Relaxed point defects in CaAl2O4 (P21/c)

Each is one defect in a periodic cell, named by the atoms that it adds and removes. Nearby atoms may have rearranged, and its site needn't be the most stable one. Unless it was free, the lattice is the bulk crystal's, which may come from another functional.

One interstitial Ca atom (Al32Ca17O64, charge +2), loosely relaxed in r2SCAN+rVV10:
113
Lattice="7.8878 -8.5753 -0.131 -7.8878 -8.5753 0.131 -7.1698 0 -10.0986" pbc="T T T"
O -5.444 -9.136 -9.763
O -4.983 -3.649 -9.792
O -5.156 -12.154 -9.745
O -3.381 -7.256 -9.685
O -13.366 -9.106 -9.571
O -6.042 -6.348 -9.352
O -6.062 -14.965 -9.308
O -11.234 -7.106 -9.267
Al -1.788 -7.728 -9.161
Al -4.924 -7.631 -8.979
Ca -7.123 -10.453 -8.895
Al -9.63 -7.737 -8.902
Ca -7.33 -1.77 -8.863
Ca -3.576 -10.658 -8.804
Al -8.99 -4.795 -8.753
Al -9.121 -13.349 -8.719
Al -5.917 -13.339 -8.706
Al -12.813 -7.638 -8.745
Al -5.846 -4.728 -8.724
Ca -11.524 -10.685 -8.572
O -7.445 -4.061 -8.423
O -7.519 -12.737 -8.31
O -1.711 -9.239 -8.235
O -1.315 -6.387 -8.12
O -2.242 -12.385 -7.974
O -9.018 -6.379 -7.963
O -9.666 -9.165 -7.854
O -2.267 -3.735 -7.883
O -4.5 -7.969 -7.302
O -5.468 -10.645 -7.202
O -4.599 -16.612 -7.146
O -5.157 -13.485 -7.121
O -5.168 -4.873 -7.082
O -5.62 -2.059 -7.146
O 0.527 -8.34 -6.995
O -7.091 -8.439 -6.883
Ca -3.145 -14.622 -6.784
Al 2.013 -9.053 -6.555
Al -1.062 -8.996 -6.595
Ca -3.205 -6.262 -6.575
Ca 0.429 -6.029 -6.488
Al -5.517 -9.062 -6.407
Al -8.638 -8.998 -6.436
Al -1.831 -11.908 -6.314
Ca -7.357 -6.091 -6.322
Al -5.03 -11.996 -6.182
Al -1.889 -3.325 -6.222
Al -5.114 -3.398 -6.117
O -0.761 -10.594 -5.944
O -3.412 -11.563 -5.67
O -8.768 -10.541 -5.629
O -3.492 -2.814 -5.619
O -1.244 -13.388 -5.529
O -1.857 -7.897 -5.494
O -1.299 -4.804 -5.473
Ca -3.336 -0.549 -5.382
O -9.387 -7.813 -5.336
O 2.415 -9.205 -4.836
O -5.87 -12.289 -4.666
O -5.379 -9.238 -4.668
O -5.918 -3.709 -4.583
O -3.688 -14.301 -4.514
O 1.468 -6.473 -4.463
O -3.736 -5.535 -4.428
O -6.39 -6.52 -4.245
Al -2.099 -13.701 -4.014
Al -5.277 -13.796 -3.927
Al -2.098 -5.142 -3.943
Ca 0.137 -11.022 -3.82
Al -1.58 -8.082 -3.772
Al 1.597 -8.061 -3.765
Al -5.339 -5.209 -3.829
Ca -7.591 -11.038 -3.637
Al -6.117 -8.106 -3.563
Al -9.197 -7.975 -3.582
Ca -3.96 -10.853 -3.545
O 0.019 -8.714 -3.449
Ca -4.067 -2.614 -3.184
O -7.71 -8.698 -3.093
O -2.516 -0.567 -3.099
O -1.554 -15.004 -2.955
O -2.009 -12.224 -3.048
O -1.642 -6.507 -2.952
O -1.999 -3.66 -2.997
O -2.574 -9.176 -2.843
O -4.899 -13.361 -2.259
O 2.344 -7.892 -2.176
O -4.955 -4.721 -2.155
O 1.789 -10.754 -2.149
O -5.874 -10.734 -2.024
O -5.404 -7.884 -1.954
O 0.349 -4.412 -1.789
O 0.247 -13.102 -1.693
Ca 4.32 -6.462 -1.635
Al 5.666 -9.489 -1.468
Al -1.347 -12.419 -1.412
Al 1.767 -12.342 -1.365
Ca -3.553 -6.463 -1.384
Al -1.246 -3.805 -1.407
Al 1.943 -3.775 -1.419
Ca 0.153 -15.382 -1.281
Ca 0.075 -6.727 -1.301
Al -2.209 -9.508 -1.154
Al 2.434 -9.38 -1.249
O 4.062 -10.036 -1.005
Al -5.371 -9.384 -1.016
O -1.113 -10.806 -0.766
O -1.106 -2.161 -0.842
O 6.182 -8.02 -0.624
O -3.778 -9.884 -0.498
O -2.071 -4.946 -0.374
O -2.224 -13.477 -0.338
O -1.657 -8.03 -0.34

One interstitial Al atom (Al33Ca16O64, charge +3), loosely relaxed in r2SCAN+rVV10:
113
Lattice="7.8878 -8.5753 -0.131 -7.8878 -8.5753 0.131 -7.1698 0 -10.0986" pbc="T T T"
O -4.658 -12.444 -9.873
Al -2.944 -12.021 -9.928
O -4.974 -3.645 -9.724
O -13.385 -9.17 -9.601
O -5.455 -9.202 -9.62
O -11.257 -7.163 -9.501
O -6.046 -14.976 -9.405
O -3.356 -7.336 -9.416
O -6.073 -6.381 -9.341
Al -9.676 -7.708 -8.986
Al -1.676 -7.669 -9.016
Al -12.809 -7.668 -8.865
Al -4.994 -7.639 -8.886
Al -5.793 -13.381 -8.779
Al -8.95 -13.298 -8.801
Ca -7.452 -10.321 -8.756
O -7.336 -12.606 -8.67
Al -8.954 -4.799 -8.705
Al -5.816 -4.769 -8.705
Ca -7.195 -1.789 -8.73
Ca -11.459 -10.628 -8.559
O -7.428 -4.145 -8.304
O -2.258 -12.128 -8.221
O -1.584 -9.141 -8.058
O -1.148 -6.288 -8.097
Ca -3.698 -10.001 -8.004
O -9.579 -9.167 -8.013
O -9.171 -6.341 -7.981
O -9.938 -12.203 -7.877
O -4.677 -8.068 -7.172
O -12.426 -8.05 -7.187
O -5.145 -13.481 -7.149
O -5.772 -10.625 -7.087
O -5.106 -4.985 -7.095
O -5.508 -2.12 -7.147
O 0.757 -8.447 -6.862
O -7.363 -8.279 -6.67
Ca -3.143 -6.339 -6.565
Ca -3.244 -14.964 -6.539
Al 2.339 -9.105 -6.494
Al -0.829 -9.027 -6.468
Al -1.911 -11.88 -6.366
Al -8.946 -8.984 -6.363
Ca 0.496 -6.162 -6.367
Al -5.865 -9.048 -6.275
Ca -7.384 -6.01 -6.292
Al -1.795 -3.343 -6.298
Al -5.142 -12.006 -6.187
Al -5.003 -3.48 -6.171
O -3.508 -11.329 -5.924
O -0.756 -10.674 -5.901
O -8.634 -10.592 -5.759
O -3.393 -2.992 -5.698
O -1.4 -13.397 -5.636
O -1.636 -7.85 -5.466
O -1.221 -4.822 -5.506
O -9.848 -7.975 -5.264
O 2.544 -9.277 -4.761
O -5.87 -12.309 -4.623
O -5.607 -9.319 -4.573
O -5.835 -3.764 -4.635
O -3.741 -14.075 -4.515
O -3.634 -5.688 -4.426
O 1.539 -6.556 -4.31
O -6.387 -6.506 -4.271
Al -2.126 -13.669 -4.012
Al -2.033 -5.107 -3.97
Al -5.235 -5.258 -3.89
Al -5.304 -13.787 -3.827
Ca 0.279 -11.047 -3.83
Ca -7.561 -10.942 -3.772
Al 1.752 -8.17 -3.67
Al -1.443 -8.023 -3.734
Ca -3.976 -10.77 -3.579
Al -6.337 -8.092 -3.557
Ca -3.935 -2.266 -3.615
Al -9.557 -8.079 -3.545
O 0.113 -8.743 -3.332
O -7.948 -8.663 -3.154
O -1.963 -12.164 -3.099
O -1.705 -15.027 -2.974
O -1.924 -3.603 -3.031
O -2.6 -9.024 -2.878
O -1.506 -6.435 -2.937
O 5.181 -9.133 -2.823
O 2.893 -4.91 -2.261
O -4.875 -4.9 -2.197
O 2.042 -10.844 -2.113
O -5.973 -10.833 -2.021
O 2.452 -8.064 -2.018
O -5.575 -7.961 -1.978
O 0.293 -13.05 -1.759
Ca -3.58 -6.741 -1.63
Al 1.883 -12.475 -1.489
Ca 4.316 -6.514 -1.509
O 0.286 -4.562 -1.485
Al -1.31 -12.375 -1.445
Ca 0.244 -6.87 -1.376
Al -1.237 -3.779 -1.433
Ca 0.046 -15.366 -1.33
Al 1.886 -3.829 -1.336
Al -2.212 -9.48 -1.208
Al 5.672 -9.538 -1.199
Al -5.446 -9.462 -1.052
Al 2.51 -9.538 -1.051
O -1.098 -10.754 -0.819
O -1.099 -2.219 -0.672
O -3.801 -9.913 -0.632
O 4.134 -10.323 -0.459
O 6.189 -8.03 -0.479
O -2.146 -13.51 -0.403
O -1.641 -7.985 -0.403
O -2.425 -4.591 -0.301

One interstitial Al atom (Al33Ca16O64, charge +2, atomic moments summing to 0.4 μB), relaxed in r2SCAN+rVV10:
113
Lattice="7.8878 -8.5753 -0.131 -7.8878 -8.5753 0.131 -7.1698 0 -10.0986" pbc="T T T"
O -4.645 -12.396 -9.855
O -5.021 -3.62 -9.719
O -13.408 -9.164 -9.592
O -5.523 -9.141 -9.63
O -11.267 -7.187 -9.479
O -6.037 -14.957 -9.394
O -3.365 -7.235 -9.397
O -6.093 -6.359 -9.324
Al -9.683 -7.712 -8.964
Al -1.693 -7.654 -9.023
Al -4.996 -7.613 -8.88
Al -5.767 -13.353 -8.784
Al -8.938 -13.298 -8.802
Ca -7.449 -10.304 -8.753
Al -12.825 -7.667 -8.848
Al -8.961 -4.817 -8.689
Al -5.825 -4.756 -8.68
Ca -7.221 -1.803 -8.717
O -7.328 -12.602 -8.647
Ca -11.473 -10.624 -8.539
O -2.23 -12.099 -8.295
O -7.435 -4.16 -8.239
Ca -3.701 -10.076 -8.09
O -1.608 -9.115 -8.051
O -1.127 -6.288 -8.101
O -9.593 -9.176 -7.995
O -9.946 -12.207 -7.887
O -9.186 -6.357 -7.939
O -12.445 -8.054 -7.168
O -4.658 -8.089 -7.187
O -5.15 -13.494 -7.136
O -5.762 -10.64 -7.096
O -5.076 -4.976 -7.093
O -5.517 -2.126 -7.131
O 0.746 -8.451 -6.838
O -7.352 -8.313 -6.686
Ca -3.136 -6.356 -6.588
Ca -3.245 -14.974 -6.527
Al 2.326 -9.115 -6.471
Al -0.85 -9.026 -6.467
Al -1.897 -11.887 -6.423
Al -8.936 -9.005 -6.354
Ca 0.535 -6.155 -6.409
Al -5.839 -9.06 -6.287
Ca -7.395 -6.03 -6.32
Al -1.796 -3.355 -6.304
Al -5.128 -12.012 -6.188
Al -4.993 -3.482 -6.153
O -3.491 -11.358 -5.938
O -0.751 -10.68 -5.921
O -8.622 -10.616 -5.761
O -1.402 -13.398 -5.652
O -3.385 -2.979 -5.693
O -1.223 -4.86 -5.559
O -1.667 -7.871 -5.453
O -9.827 -7.982 -5.259
O 2.534 -9.293 -4.738
O -5.853 -12.314 -4.62
O -5.582 -9.333 -4.584
O -5.839 -3.787 -4.632
O -3.73 -14.104 -4.483
O -3.634 -5.671 -4.445
O -6.387 -6.555 -4.326
O 1.541 -6.555 -4.325
Al -2.109 -13.666 -4.021
Al -2.012 -5.131 -4.005
Al -5.255 -5.302 -3.914
Al -5.3 -13.793 -3.817
Ca 0.297 -11.054 -3.832
Ca -7.58 -10.989 -3.748
Al 1.74 -8.165 -3.662
Al -1.459 -8.042 -3.726
Ca -3.971 -10.782 -3.588
Al -6.328 -8.121 -3.564
Ca -3.9 -2.303 -3.554
Al -9.54 -8.084 -3.536
O 0.103 -8.75 -3.342
O -7.939 -8.7 -3.175
O -1.95 -12.166 -3.099
O -1.827 -3.611 -3.121
O -1.658 -15.02 -2.986
O -2.609 -9.039 -2.858
O -1.517 -6.45 -2.945
O 5.176 -9.109 -2.812
O 2.895 -4.893 -2.251
O -4.986 -5.03 -2.21
O 2.041 -10.806 -2.107
O -5.961 -10.822 -2.024
O -5.575 -7.97 -1.981
O 2.428 -8.012 -2.013
O 0.316 -13.004 -1.734
Ca -3.578 -6.716 -1.594
Al 1.936 -12.453 -1.487
Ca 4.33 -6.505 -1.522
O 0.272 -4.525 -1.534
Al -1.293 -3.785 -1.453
Al -1.293 -12.361 -1.443
Ca 0.077 -15.336 -1.329
Ca 0.21 -6.84 -1.346
Al 1.867 -3.816 -1.337
Al -2.231 -9.481 -1.185
Al 5.632 -9.521 -1.171
Al -5.454 -9.457 -1.041
Al 2.487 -9.485 -1.039
O -1.119 -10.749 -0.793
O -3.816 -9.912 -0.601
O -1.145 -2.227 -0.649
O 6.192 -8.001 -0.481
O -2.123 -13.507 -0.408
O -1.651 -7.993 -0.381
O 4.09 -10.072 -0.317
O -2.315 -4.755 -0.286
Al 4.284 -11.969 -0.081

O in place of one Ca atom (Al32Ca15O65, charge -2), loosely relaxed in r2SCAN+rVV10:
112
Lattice="7.8878 -8.5753 -0.131 -7.8878 -8.5753 0.131 -7.1698 0 -10.0986" pbc="T T T"
O -5.132 -12.103 -9.806
O -5.538 -9.115 -9.759
O -4.99 -3.672 -9.758
O -5.867 -14.784 -9.703
O -13.333 -9.204 -9.604
O -3.399 -7.218 -9.522
O -11.26 -7.225 -9.37
O -6.095 -6.372 -9.341
Al -1.771 -7.72 -9.053
Al -9.637 -7.735 -8.948
Al -4.974 -7.644 -8.945
Al -5.874 -13.275 -8.751
Ca -7.303 -10.402 -8.808
Al -12.876 -7.688 -8.81
Ca -7.288 -1.729 -8.811
Al -9.096 -13.354 -8.743
Al -9.044 -4.77 -8.742
Al -5.872 -4.753 -8.712
Ca -3.628 -10.593 -8.646
O -6.615 -15.519 -8.535
Ca -11.519 -10.588 -8.523
O -7.487 -12.754 -8.354
O -7.466 -4.092 -8.4
O -1.65 -9.204 -8.086
O -2.214 -12.278 -7.982
O -9.525 -9.217 -8.002
O -9.111 -6.366 -7.97
O -1.366 -6.337 -8.037
O -10.103 -12.252 -7.835
O -4.599 -8.064 -7.275
O -5.1 -13.488 -7.183
O -5.61 -10.694 -7.17
O -12.383 -8.153 -7.148
O -5.173 -4.954 -7.092
O -5.606 -2.123 -7.136
O -7.233 -8.434 -6.767
O 0.676 -8.449 -6.756
Ca -3.186 -14.958 -6.619
Al 2.275 -9.111 -6.472
Al -0.942 -9.048 -6.473
Ca -3.235 -6.369 -6.535
Ca 0.466 -6.104 -6.51
Al -5.667 -9.108 -6.369
Al -8.831 -9.044 -6.373
Al -1.88 -11.914 -6.287
Ca -7.443 -6.125 -6.277
Al -1.88 -3.36 -6.277
Al -5.049 -12.039 -6.172
Al -5.075 -3.469 -6.142
O -0.774 -10.656 -5.827
O -3.465 -11.429 -5.736
O -8.661 -10.66 -5.738
O -3.466 -2.939 -5.681
O -1.317 -13.406 -5.526
O -1.307 -4.847 -5.502
O -1.781 -7.91 -5.447
O -9.628 -7.89 -5.337
O 2.55 -9.23 -4.753
O -5.917 -12.309 -4.662
O -5.41 -9.249 -4.659
O -3.782 -14.101 -4.606
O -5.891 -3.735 -4.612
O 1.482 -6.506 -4.415
O -3.721 -5.614 -4.407
O -6.354 -6.515 -4.309
Al -2.185 -13.677 -4.006
Al -2.101 -5.128 -3.956
Al -5.323 -13.786 -3.872
Al -5.323 -5.213 -3.809
Ca 0.231 -11.065 -3.748
Ca -7.645 -11.027 -3.676
Al -1.497 -8.07 -3.731
Al 1.701 -8.1 -3.727
Ca -3.987 -10.764 -3.561
Al -6.216 -8.094 -3.575
Al -9.364 -8.035 -3.577
Ca -3.942 -2.241 -3.53
O -7.8 -8.78 -3.37
O 0.095 -8.697 -3.359
O -1.755 -15.032 -3.032
O -2.143 -12.204 -3.036
O -1.597 -6.482 -2.953
O -1.968 -3.641 -3.019
O -2.511 -9.177 -2.857
O -2.523 -0.594 -2.854
O -4.95 -13.459 -2.189
O 2.028 -10.705 -2.211
O -5.287 -8.031 -2.091
O 2.409 -7.893 -2.111
O -4.93 -4.797 -2.142
O 0.282 -12.752 -2.034
O -5.926 -10.807 -2.033
O 0.316 -4.473 -1.705
Al -1.319 -12.409 -1.464
Ca 4.45 -6.518 -1.543
Al 1.845 -12.305 -1.445
Ca -3.598 -6.522 -1.439
Al -1.284 -3.823 -1.393
Al 1.917 -3.819 -1.383
Al 5.679 -9.489 -1.281
Ca 0.136 -6.792 -1.335
Al -2.22 -9.529 -1.162
Al 2.51 -9.384 -1.172
Al -5.391 -9.432 -1.063
O -1.122 -10.8 -0.74
O 4.092 -9.959 -0.683
O -1.114 -2.217 -0.739
O -3.791 -9.976 -0.571
O 6.135 -8.026 -0.483
O -2.194 -13.431 -0.354
O -1.664 -8.023 -0.391
O -2.141 -4.945 -0.361

O in place of one Ca atom (Al32Ca15O65, charge -4), loosely relaxed in r2SCAN+rVV10:
112
Lattice="7.8878 -8.5753 -0.131 -7.8878 -8.5753 0.131 -7.1698 0 -10.0986" pbc="T T T"
O -5.399 -11.752 -9.757
O -5.613 -9.008 -9.781
O -4.911 -3.683 -9.804
O -13.423 -9.157 -9.566
O -3.407 -7.159 -9.463
O -6.087 -6.343 -9.4
O -11.252 -7.289 -9.163
Al -1.809 -7.762 -9.045
Al -5.739 -13.438 -8.886
Ca -7.17 -10.566 -8.916
Al -9.584 -7.744 -8.908
Al -4.995 -7.614 -8.933
Al -5.812 -4.748 -8.765
Ca -7.364 -1.751 -8.764
Al -9.003 -13.378 -8.749
Al -12.885 -7.73 -8.654
Al -8.993 -4.748 -8.728
Ca -3.716 -10.748 -8.595
Ca -11.478 -10.553 -8.461
O -7.397 -4.1 -8.442
O -6.092 -15.114 -8.267
O -7.395 -12.837 -8.349
O -1.294 -6.387 -8.077
O -2.036 -12.162 -7.965
O -9.455 -9.23 -7.982
O -1.734 -9.21 -8.039
O -9.065 -6.342 -7.958
O -10.046 -12.282 -7.842
O -4.694 -13.135 -7.419
O -4.664 -7.979 -7.242
O -5.086 -4.993 -7.172
O -5.634 -2.222 -7.185
O -5.676 -10.571 -7.089
O -12.312 -8.403 -7.076
O 0.66 -8.576 -6.843
Ca -3.258 -14.988 -6.718
O -7.275 -8.289 -6.583
Ca -3.175 -6.37 -6.613
Ca 0.491 -6.19 -6.6
Al 2.235 -9.246 -6.455
Al -0.967 -9.082 -6.457
Al -8.836 -9.034 -6.338
Al -5.714 -9.01 -6.304
Al -1.853 -3.378 -6.276
Al -5.03 -11.949 -6.212
Al -1.888 -11.892 -6.239
Ca -7.411 -6.012 -6.237
Al -5.034 -3.529 -6.206
O -0.772 -10.655 -5.75
O -3.456 -11.323 -5.709
O -8.666 -10.659 -5.71
O -3.459 -2.953 -5.702
O -1.343 -13.405 -5.508
O -1.286 -4.865 -5.506
O -1.743 -7.908 -5.43
O -9.75 -7.951 -5.316
O -5.979 -3.829 -4.779
O -3.807 -14.127 -4.69
O -5.934 -12.355 -4.74
O 2.404 -9.382 -4.723
O -5.439 -9.227 -4.599
O 1.522 -6.59 -4.469
O -3.721 -5.623 -4.541
O -6.369 -6.511 -4.253
Al -2.235 -13.726 -4.017
Al -2.124 -5.16 -3.973
Al -5.334 -13.823 -3.941
Al -5.298 -5.202 -3.892
Ca 0.324 -11.067 -3.724
Ca -7.66 -11.048 -3.692
Al 1.699 -8.154 -3.692
Al -1.526 -8.068 -3.698
Al -9.461 -8.103 -3.573
Ca -4.008 -10.756 -3.547
Al -6.276 -8.088 -3.523
Ca -4.016 -2.385 -3.452
O -7.864 -8.791 -3.358
O 0.073 -8.663 -3.275
O -1.858 -15.096 -3.036
O -2.26 -12.274 -3.023
O -1.61 -6.478 -2.954
O -1.938 -3.665 -3.045
O -2.531 -9.209 -2.859
O -2.583 -0.682 -2.831
O -4.798 -4.521 -2.376
O -4.992 -13.488 -2.25
O 1.989 -10.764 -2.178
O 0.243 -12.755 -2.124
O 2.455 -7.959 -2.105
O -5.955 -10.813 -2.02
O -5.353 -8.038 -2.042
O 0.304 -4.502 -1.673
Al -1.34 -12.43 -1.503
Ca 4.41 -6.517 -1.51
Al -1.303 -3.856 -1.4
Al 1.91 -3.844 -1.408
Al 1.811 -12.508 -1.324
Al 5.621 -9.539 -1.254
Ca 0.098 -6.861 -1.327
Al -2.274 -9.51 -1.147
Al 2.454 -9.47 -1.129
Ca -4.002 -6.298 -1.14
Al -5.457 -9.432 -1.015
O -1.211 -10.824 -0.774
O -1.143 -2.249 -0.733
O 4.054 -9.97 -0.595
O -3.846 -9.93 -0.526
O 6.108 -8.076 -0.464
O -2.167 -13.462 -0.353
O -1.678 -8.031 -0.37
O 2.041 -14.051 -0.345
O -2.188 -4.917 -0.329

O in place of one Ca atom (Al32Ca15O65, charge -1, atomic moments summing to 0.9 μB), loosely relaxed in r2SCAN+rVV10:
112
Lattice="7.8878 -8.5753 -0.131 -7.8878 -8.5753 0.131 -7.1698 0 -10.0986" pbc="T T T"
O -5.052 -12.126 -9.812
O -5.54 -9.116 -9.755
O -5.01 -3.676 -9.761
O -5.891 -14.769 -9.593
O -13.343 -9.214 -9.623
O -3.394 -7.204 -9.509
O -11.272 -7.215 -9.415
O -6.101 -6.378 -9.333
Al -9.654 -7.73 -8.952
Al -1.778 -7.731 -9.048
Al -4.975 -7.645 -8.941
Ca -7.34 -10.334 -8.791
Al -12.837 -7.736 -8.844
Ca -7.3 -1.759 -8.803
Al -9.09 -13.357 -8.747
Al -5.857 -13.174 -8.709
Al -9.06 -4.771 -8.748
Al -5.88 -4.76 -8.708
O -6.614 -15.519 -8.579
Ca -11.516 -10.649 -8.55
Ca -3.618 -10.571 -8.632
O -7.489 -12.72 -8.387
O -7.477 -4.105 -8.389
O -1.667 -9.211 -8.083
O -1.314 -6.352 -8.05
O -2.226 -12.279 -7.981
O -9.583 -9.209 -7.994
O -9.137 -6.366 -7.971
O -2.218 -3.704 -7.959
O -4.604 -8.071 -7.271
O -5.121 -13.5 -7.155
O -5.614 -10.709 -7.18
O -12.441 -8.078 -7.149
O -5.173 -4.95 -7.091
O -5.591 -2.109 -7.147
O -7.252 -8.458 -6.81
O 0.666 -8.444 -6.783
Ca -3.176 -14.935 -6.599
Al 2.259 -9.104 -6.478
Al -0.946 -9.048 -6.481
Ca -3.235 -6.369 -6.547
Ca 0.448 -6.098 -6.455
Al -5.682 -9.117 -6.378
Al -8.853 -9.044 -6.377
Al -1.877 -11.911 -6.291
Ca -7.442 -6.125 -6.305
Al -1.88 -3.36 -6.274
Al -5.051 -12.034 -6.157
Al -5.074 -3.461 -6.148
O -0.768 -10.653 -5.831
O -3.462 -11.441 -5.723
O -8.664 -10.657 -5.744
O -3.464 -2.938 -5.684
O -1.308 -13.399 -5.526
O -1.757 -7.894 -5.453
O -1.297 -4.844 -5.499
O -9.627 -7.883 -5.331
O 2.541 -9.229 -4.764
O -5.912 -12.321 -4.65
O -5.438 -9.266 -4.667
O -3.761 -14.116 -4.57
O -5.883 -3.734 -4.614
O 1.488 -6.511 -4.409
O -3.711 -5.629 -4.415
O -6.351 -6.524 -4.335
Al -2.161 -13.66 -3.999
Al -2.098 -5.126 -3.958
Al -5.315 -13.793 -3.856
Ca 0.239 -11.071 -3.762
Al -5.316 -5.224 -3.833
Ca -7.641 -11.032 -3.684
Al -1.488 -8.064 -3.736
Al 1.704 -8.103 -3.72
Ca -3.989 -10.756 -3.563
Al -6.222 -8.096 -3.58
Al -9.358 -8.026 -3.572
Ca -3.931 -2.226 -3.543
O -7.805 -8.781 -3.359
O 0.098 -8.713 -3.368
O -1.717 -15.013 -3.016
O -2.105 -12.184 -3.037
O -1.578 -6.477 -2.957
O -1.981 -3.636 -3.024
O -2.517 -9.157 -2.859
O -2.533 -0.561 -2.84
O -4.947 -13.471 -2.173
O 2.035 -10.718 -2.207
O -4.934 -4.827 -2.158
O -5.3 -8.032 -2.093
O 2.409 -7.897 -2.107
O 0.294 -12.779 -1.95
O -5.927 -10.821 -2.045
O 0.309 -4.476 -1.716
Ca -3.571 -6.534 -1.487
Ca 4.438 -6.527 -1.548
Al -1.336 -12.41 -1.446
Al 1.891 -12.314 -1.443
Al -1.29 -3.826 -1.4
Al 1.908 -3.827 -1.387
Al 5.691 -9.486 -1.277
Ca 0.137 -6.792 -1.326
Al -2.221 -9.525 -1.17
Al 2.505 -9.386 -1.168
Al -5.397 -9.446 -1.086
O -1.124 -10.801 -0.74
O 4.096 -9.924 -0.672
O -1.116 -2.223 -0.737
O -3.793 -9.978 -0.583
O 6.172 -8.031 -0.459
O -2.21 -13.437 -0.351
O -1.658 -8.035 -0.378
O -2.143 -4.953 -0.369

O in place of one Ca atom (Al32Ca15O65, charge -3, atomic moments summing to 0.9 μB), loosely relaxed in r2SCAN+rVV10:
112
Lattice="7.8878 -8.5753 -0.131 -7.8878 -8.5753 0.131 -7.1698 0 -10.0986" pbc="T T T"
O -5.559 -9.084 -9.753
O -4.974 -3.689 -9.779
O -5.296 -11.818 -9.732
O -13.394 -9.219 -9.546
O -3.399 -7.176 -9.462
O -6.111 -6.381 -9.373
O -11.318 -7.313 -9.256
Al -1.776 -7.747 -9.059
Ca -7.229 -10.507 -8.852
Al -9.659 -7.763 -8.921
Al -4.989 -7.634 -8.932
Al -5.827 -13.461 -8.802
Al -9.032 -13.38 -8.757
Ca -7.333 -1.776 -8.764
Al -12.915 -7.761 -8.659
Al -9.045 -4.767 -8.726
Al -5.861 -4.773 -8.747
O -6.274 -15.177 -8.612
Ca -3.655 -10.575 -8.554
Ca -11.495 -10.616 -8.511
O -7.434 -12.777 -8.391
O -7.449 -4.129 -8.386
O -1.699 -9.209 -8.061
O -1.278 -6.38 -8.076
O -2.164 -12.232 -7.969
O -9.51 -9.241 -7.981
O -9.136 -6.367 -7.968
O -10.069 -12.299 -7.841
O -4.624 -8.046 -7.258
O -4.978 -13.377 -7.215
O -5.11 -4.993 -7.162
O -5.596 -2.18 -7.174
O -5.66 -10.623 -7.104
O -12.399 -8.236 -7.018
O 0.658 -8.551 -6.824
O -7.26 -8.349 -6.662
Ca 0.589 -6.191 -6.658
Ca -3.227 -14.972 -6.629
Ca -3.168 -6.381 -6.623
Al -0.964 -9.079 -6.458
Al 2.229 -9.216 -6.428
Al -8.837 -9.047 -6.352
Al -1.897 -11.92 -6.254
Al -5.699 -9.05 -6.311
Ca -7.436 -6.064 -6.266
Al -1.847 -3.391 -6.28
Al -5.062 -11.99 -6.175
Al -5.032 -3.518 -6.206
O -0.78 -10.674 -5.791
O -3.472 -11.373 -5.735
O -8.649 -10.671 -5.736
O -3.448 -2.953 -5.704
O -1.341 -13.426 -5.518
O -1.263 -4.875 -5.515
O -1.779 -7.935 -5.431
O -9.704 -7.94 -5.316
O -5.97 -3.797 -4.765
O -5.912 -12.306 -4.657
O 2.407 -9.366 -4.701
O -3.786 -14.11 -4.615
O -5.427 -9.229 -4.601
O -3.714 -5.61 -4.567
O 1.522 -6.561 -4.461
O -6.364 -6.515 -4.282
Al -2.197 -13.713 -3.995
Al -2.115 -5.159 -3.991
Al -5.331 -13.805 -3.901
Al -5.294 -5.202 -3.932
Ca 0.305 -11.057 -3.737
Ca -7.659 -11.036 -3.686
Al -1.55 -8.074 -3.703
Al 1.682 -8.127 -3.695
Al -9.427 -8.087 -3.566
Ca -4.012 -10.796 -3.543
Al -6.256 -8.083 -3.526
Ca -3.987 -2.365 -3.487
O -7.84 -8.785 -3.353
O 0.059 -8.644 -3.271
O -1.803 -15.081 -3.02
O -2.173 -12.244 -3.029
O -1.94 -3.667 -3.049
O -2.541 -9.224 -2.862
O -1.674 -6.487 -2.939
O -2.564 -0.668 -2.843
O -4.797 -4.552 -2.398
O -4.974 -13.463 -2.213
O 2.014 -10.734 -2.172
O 0.288 -12.763 -2.058
O 2.434 -7.923 -2.102
O -5.967 -10.797 -2.008
O -5.373 -7.989 -2.009
O 0.302 -4.509 -1.684
Al -1.312 -12.414 -1.479
Ca 4.42 -6.511 -1.521
Al 1.877 -12.406 -1.404
Al -1.297 -3.847 -1.407
Al 1.896 -3.829 -1.395
Al 5.649 -9.525 -1.267
Ca 0.062 -6.838 -1.325
Al -2.268 -9.525 -1.156
Ca -3.844 -6.322 -1.239
Al 2.497 -9.421 -1.146
Al -5.443 -9.422 -1.014
O -1.168 -10.804 -0.752
O -1.131 -2.245 -0.732
O -3.837 -9.975 -0.554
O 4.079 -9.957 -0.61
O 6.12 -8.053 -0.487
O -2.173 -13.45 -0.364
O -1.719 -8.025 -0.376
O -2.169 -4.925 -0.341
O 2.267 -13.795 -0.208
